Relaxed surfaces of ZrTlSc2S2P2 (R-3m)

Miller indices refer to the conventional cell with roughly a = 3.7 Å, c = 41.0 Å. A slab's termination, or an adsorbate's site, needn't be the most stable one. Unless it was free, the lattice is the bulk crystal's, which may come from another functional.

A (0001) slab (4 P, 4 S, 4 Sc, 2 Tl and 2 Zr atoms), relaxed in r2SCAN:
16
Lattice="3.751 0 0 0 6.4969 0 0 0 28.6788" pbc="T T F"
Tl 0 6.438 7.896
S 1.875 1.071 9.817
S 0 4.336 9.842
Sc 1.875 5.394 11.238
Sc 0 2.188 11.257
P 0 0.007 12.792
P 1.875 3.242 12.793
Zr 1.875 1.083 14.339
Zr 0 4.331 14.339
P 0 2.159 15.887
P 1.875 5.42 15.885
Sc 1.875 3.268 17.441
Sc 0 6.475 17.421
S 0 4.326 18.836
S 1.875 1.094 18.861
Tl 0 2.224 20.782

A (0001) slab (2 P, 2 S, 2 Sc, 1 Tl and 1 Zr atoms), relaxed in r2SCAN with the first 3 atoms held:
8
Lattice="3.751 0 0 -1.8755 3.2484 0 0 0 26.3452" pbc="T T F"
Sc 0 2.166 11.251
P 0 0 12.793
Zr 1.875 1.083 14.339
Tl 0 0 7.569
S 1.875 1.083 9.786
P 0 2.166 15.859
Sc 0 0 17.61
S 1.875 1.083 18.818
